Relaxed structures: Fdd2 Sr3P4(100) on P-3m1 CaMg2N2(0001)

1 cell of Sr3P4(100) on 5 of CaMg2N2(0001), with [001] along [1-100]; the film is strained by +4.5% and +1.5% in the plane and −1.4% along its normal. The learned potential PET-MAD placed the film on the substrate, for up to three pairs of terminations. DFT then relaxed up to 6 Å on each side of the interface, with the rest of the substrate held and the rest of the film rigid, and the same atoms of each slab alone.

The interface (15 Ca, 30 Mg, 30 N, 28 P and 21 Sr atoms), relaxed in r2SCAN+rVV10:
124
Lattice="0 6.1023 0 -8.8079 -3.0511 0 0 0 56" pbc="T T F"
Mg -7.046 -2.032 6.558
Mg -5.285 1.019 6.558
Mg -1.761 1.019 6.558
Mg -3.523 4.07 6.558
Mg 0 4.07 6.558
N -5.284 -1.016 7.15
N -7.046 2.035 7.15
N -3.522 2.035 7.15
N 0.001 2.035 7.15
N -1.761 5.086 7.15
Ca -8.801 -3.047 8.751
Ca -7.04 0.004 8.751
Ca -3.517 0.004 8.751
Ca -5.278 3.055 8.751
Ca -1.755 3.055 8.751
N -7.045 -2.034 10.377
N -8.807 1.017 10.377
N -5.284 1.017 10.377
N -1.761 1.017 10.377
N -3.522 4.068 10.377
Mg -5.284 -1.017 10.922
Mg -7.046 2.034 10.922
Mg -3.522 2.034 10.922
Mg 0.001 2.034 10.922
Mg -1.761 5.085 10.922
Mg -7.046 -2.034 12.612
Mg -5.285 1.017 12.612
Mg -1.762 1.017 12.612
Mg -3.523 4.068 12.612
Mg 0 4.068 12.612
N -5.285 -1.017 13.17
N -7.046 2.034 13.17
N -3.523 2.034 13.17
N 0 2.034 13.17
N -1.762 5.085 13.17
Ca -7.046 0 14.787
Ca -3.523 0 14.787
Ca 0 0 14.787
Ca -5.285 3.051 14.787
Ca -1.762 3.051 14.787
N -7.046 -2.034 16.403
N -5.285 1.017 16.403
N -1.762 1.017 16.403
N -3.523 4.068 16.403
N 0 4.068 16.403
Mg -5.285 -1.017 16.961
Mg -7.046 2.034 16.961
Mg -3.523 2.034 16.961
Mg 0 2.034 16.961
Mg -1.762 5.085 16.961
Mg -0.008 4.064 18.649
Mg -7.039 -2.03 18.656
Mg -5.284 1.017 18.663
Mg -1.769 1.03 18.666
Mg -3.521 4.063 18.657
N -5.274 -1.018 19.217
N -7.052 2.034 19.203
N -3.529 2.04 19.23
N 0 2.038 19.205
N -1.766 5.085 19.219
Ca -7.065 0.002 20.819
Ca -3.507 0.002 20.831
Ca -0.001 0.017 20.781
Ca -5.319 3.047 20.838
Ca -1.741 3.059 20.884
N -7.045 -2.037 22.285
N -1.774 1.027 22.301
N -5.323 1.038 22.394
N -8.798 0.978 22.471
N -3.528 4.097 22.525
Mg -8.793 -1.08 23.041
Mg -7.089 2.077 23.038
Mg -5.428 -0.939 23.057
Mg -3.538 1.905 23.056
Mg -1.568 5.229 23.151
P -3.494 4.058 24.361
P -8.804 -2.542 25.361
Sr -0.432 3.645 26.073
Sr -2.921 0.356 26.338
Sr -5.918 3.546 26.335
P -0.002 0.342 27.593
P -3.136 3.515 27.615
P -7.404 1.751 28.292
P -4.424 -1.11 28.681
Sr -7.426 -1.125 29.775
Sr -4.479 1.963 29.838
Sr -1.462 4.896 29.833
P -4.47 -1.117 30.969
P -1.4 2.018 31.097
P -5.804 3.547 32.069
P -0.056 3.453 32.188
Sr -5.901 0.368 33.315
Sr -0.076 0.433 33.342
Sr -3.01 3.406 33.366
P -0.023 3.443 34.473
P -3.123 0.464 34.617
P -7.526 -1.059 35.589
P -4.428 1.926 35.722
Sr -7.414 1.888 36.826
Sr -4.488 -1.09 36.854
Sr -1.5 1.893 36.888
P -4.47 1.934 38.003
P -1.4 5.069 38.13
P -5.804 0.496 39.102
P -0.056 0.402 39.222
Sr -5.901 3.419 40.349
Sr -3.01 0.355 40.399
Sr -0.076 3.485 40.375
P -0.023 0.392 41.506
P -3.123 3.515 41.651
P -7.526 1.992 42.623
P -4.428 -1.125 42.756
Sr -7.489 -1.248 43.85
Sr -4.439 1.963 43.854
Sr -1.489 4.998 43.887
P -4.48 -1.079 45.001
P -1.65 1.547 45.59
P -0.231 3.28 46.034
P -5.769 3.603 46.177
Sr -6.11 0.621 47.014
Sr -2.905 3.725 47.264
Sr -8.46 -2.224 47.874
P -0.135 3.916 48.244
P -7.413 0.013 49.499

The strained slab of Fdd2 Sr3P4(100) alone (28 P and 21 Sr atoms), relaxed in r2SCAN+rVV10:
49
Lattice="0 6.1023 0 -8.8079 -3.0511 0 0 0 38.4" pbc="T T F"
P -8.755 -2.446 7.148
P -3.247 3.601 7.266
Sr -0.273 3.678 7.83
Sr -2.82 0.495 7.996
Sr -6.016 3.566 8.198
P -0.02 0.39 9.361
P -3.023 3.435 9.458
P -7.429 1.808 10.16
P -4.416 -1.06 10.442
Sr -7.464 -1.091 11.54
Sr -4.546 1.964 11.599
Sr -1.455 4.993 11.596
P -4.494 -1.068 12.714
P -1.425 2.066 12.841
P -5.829 3.596 13.814
P -0.08 3.501 13.933
Sr -5.925 0.416 15.06
Sr -0.1 0.482 15.087
Sr -3.034 3.455 15.111
P -0.048 3.491 16.217
P -3.147 0.513 16.362
P -7.551 -1.01 17.334
P -4.453 1.974 17.467
Sr -4.512 -1.042 18.599
Sr -7.438 1.937 18.571
Sr -1.524 1.941 18.633
P -4.494 1.983 19.747
P -1.425 5.117 19.875
P -5.829 0.544 20.847
P -0.08 0.45 20.966
Sr -3.034 0.404 22.144
Sr -5.925 3.468 22.093
Sr -0.1 3.533 22.12
P -0.048 0.44 23.251
P -3.147 3.564 23.395
P -7.551 2.041 24.368
P -4.453 -1.077 24.501
Sr -7.513 -1.2 25.595
Sr -4.464 2.011 25.599
Sr -1.513 5.047 25.632
P -4.504 -1.03 26.746
P -1.674 1.595 27.335
P -0.255 3.329 27.779
P -5.793 3.652 27.922
Sr -6.135 0.669 28.759
Sr -2.929 3.773 29.008
Sr -8.484 -2.175 29.619
P -0.16 3.965 29.989
P -7.438 0.062 31.244
